Relaxed surfaces of MgTi3N4 (Pm-3m)

Miller indices refer to the conventional cell with roughly a = 4.2 Å. A slab's termination, or an adsorbate's site, needn't be the most stable one. Unless it was free, the lattice is the bulk crystal's, which may come from another functional.

A (110) slab (4 Mg, 16 N and 12 Ti atoms), relaxed in r2SCAN:
32
Lattice="4.233 0 0 0 5.9864 0 0 0 26.6728" pbc="T T F"
N 0 4.618 7.388
Ti 2.117 4.521 7.613
Mg 0 3.006 8.774
N 2.117 3.053 8.815
N 2.117 5.951 8.86
Ti 0 5.833 8.986
Ti 2.117 1.49 10.248
N 0 1.51 10.264
N 0 4.482 10.373
Ti 2.117 4.48 10.443
N 2.117 0.004 11.844
Ti 0 2.978 11.823
N 2.117 2.972 11.848
Mg 0 0.01 11.861
N 0 1.491 13.324
Ti 2.117 1.494 13.297
N 0 4.484 13.349
Ti 2.117 4.487 13.375
Mg 0 3.004 14.812
N 2.117 2.997 14.829
Ti 0 5.971 14.85
N 2.117 5.965 14.824
Ti 2.117 1.487 16.23
N 0 1.489 16.299
N 0 4.503 16.409
Ti 2.117 4.483 16.425
Ti 0 2.84 17.686
N 2.117 2.958 17.813
Mg 0 0.012 17.899
N 2.117 0.06 17.858
Ti 2.117 1.528 19.06
N 0 1.625 19.285
